Relaxed surfaces of Ti3VN3 (Cm)

Miller indices refer to the conventional cell with roughly a = 9.9 Å, b = 3.0 Å, c = 5.0 Å, beta = 102.5°. A slab's termination, or an adsorbate's site, needn't be the most stable one. Unless it was free, the lattice is the bulk crystal's, which may come from another functional.

A (31-1) slab (15 N, 15 Ti and 5 V atoms), relaxed in PBEsol with the first 7 atoms held:
35
Lattice="5.8732 0 0 2.7488 5.8148 0 0 0 23.2909" pbc="T T F"
Ti 2.806 2.975 11.549
Ti 2.939 0.006 11.621
N 1.423 1.449 11.627
Ti 5.801 2.914 11.634
N 4.286 4.372 11.631
N 7.221 4.398 11.612
V 2.854 5.753 11.742
N 1.428 1.399 7.335
N 4.352 1.517 7.341
N 7.171 4.348 7.331
Ti 5.767 0.081 7.411
Ti 2.973 0.023 7.536
Ti 2.78 2.884 7.511
V 5.909 2.783 7.623
Ti 4.332 1.505 9.45
N 2.847 2.921 9.51
N 5.794 2.928 9.543
Ti 7.205 4.39 9.539
N 5.676 5.804 9.532
Ti 1.42 1.436 9.556
V 4.323 4.31 9.634
N 0.023 0.031 13.733
N 2.965 0.032 13.715
Ti 1.451 1.467 13.69
N 5.798 2.908 13.72
Ti 4.298 4.349 13.711
Ti 7.182 4.429 13.658
V 4.428 1.436 13.853
Ti 0.099 0.038 15.724
Ti 2.883 0.095 15.724
V 3.037 2.809 15.679
Ti 5.774 2.875 15.724
N 4.421 1.417 15.922
N 1.49 1.542 15.877
N 4.284 4.342 15.91

A (201) slab (12 N, 12 Ti and 4 V atoms), relaxed in PBEsol with the first 12 atoms held:
28
Lattice="2.9648 0 0 1.4824 7.7351 0 0 0 26.3569" pbc="T T F"
N 1.482 1.349 10.86
Ti 1.482 7.652 11.214
N 2.965 6.224 11.595
Ti 1.482 4.804 12.005
N 2.965 3.366 12.399
V 1.482 2.083 12.753
Ti 2.965 6.685 13.604
N 1.482 5.34 13.987
Ti 2.965 3.908 14.341
N 1.482 2.48 14.722
Ti 2.965 1.06 15.132
N 2.965 7.357 15.526
Ti 1.482 6.31 7.491
N 2.965 5.004 7.64
Ti 1.482 3.679 8.251
N 2.965 2.233 8.417
Ti 1.482 0.902 8.868
N 1.482 7.124 9.275
V 2.965 5.801 9.632
Ti 2.965 2.703 10.508
V 1.482 6.039 15.869
Ti 1.482 2.976 16.703
N 2.965 1.592 17.095
Ti 1.482 0.082 17.477
N 1.482 6.501 17.934
Ti 2.965 5.082 18.131
N 1.482 3.729 18.735
V 2.965 2.513 18.765

A (101) slab (18 N, 18 Ti and 6 V atoms), relaxed in PBEsol with the first 14 atoms held:
42
Lattice="2.9648 0 0 0 11.8975 0 0 0 24.9076" pbc="T T F"
V 0 0.24 11.445
N 1.482 1.571 11.441
Ti 0 3.062 11.438
N 1.482 4.54 11.416
Ti 0 6.018 11.424
Ti 0 8.891 11.442
N 1.482 7.493 11.459
N 0 0.105 13.449
Ti 1.482 1.583 13.456
N 0 3.058 13.492
Ti 1.482 4.457 13.475
V 1.482 7.704 13.478
N 0 9.034 13.474
Ti 1.482 10.525 13.471
N 1.482 1.519 7.282
N 1.482 4.458 7.265
N 1.482 10.412 7.275
Ti 0 0.077 7.445
Ti 0 5.79 7.438
Ti 0 2.974 7.498
V 0 9.194 7.51
N 0 0.045 9.439
Ti 1.482 1.452 9.428
V 1.482 4.645 9.395
N 0 6.003 9.401
Ti 1.482 7.489 9.422
N 0 8.986 9.398
Ti 1.482 10.473 9.418
Ti 0 0.061 15.498
V 0 3.224 15.502
N 1.482 4.597 15.496
Ti 0 6.091 15.465
N 1.482 7.565 15.495
Ti 0 9.049 15.475
N 1.482 10.533 15.51
Ti 1.482 1.701 17.425
V 1.482 10.868 17.41
Ti 1.482 4.56 17.452
Ti 1.482 7.459 17.471
N 0 3.133 17.616
N 0 6.114 17.613
N 0 0.185 17.655

A (001) slab (9 N, 9 Ti and 3 V atoms), relaxed in PBEsol with the first 7 atoms held:
21
Lattice="2.9648 0 0 1.4824 4.8781 0 0 0 28.2191" pbc="T T F"
V 1.482 2.552 12.308
N 2.965 3.763 12.859
Ti 2.965 0.242 13.478
N 1.482 1.594 14.073
Ti 2.965 2.934 14.696
N 1.482 4.261 15.343
Ti 1.482 0.661 15.911
V 1.482 1.478 7.529
N 2.965 2.682 7.799
Ti 1.482 3.968 8.495
N 1.482 0.498 9.124
Ti 2.965 1.841 9.781
N 1.482 3.168 10.381
Ti 2.965 4.465 10.946
V 1.482 3.623 17.285
N 2.965 4.867 17.824
Ti 2.965 1.364 18.378
N 1.482 2.688 19.05
Ti 2.965 4.073 19.656
N 2.965 0.492 20.344
Ti 1.482 1.748 20.769
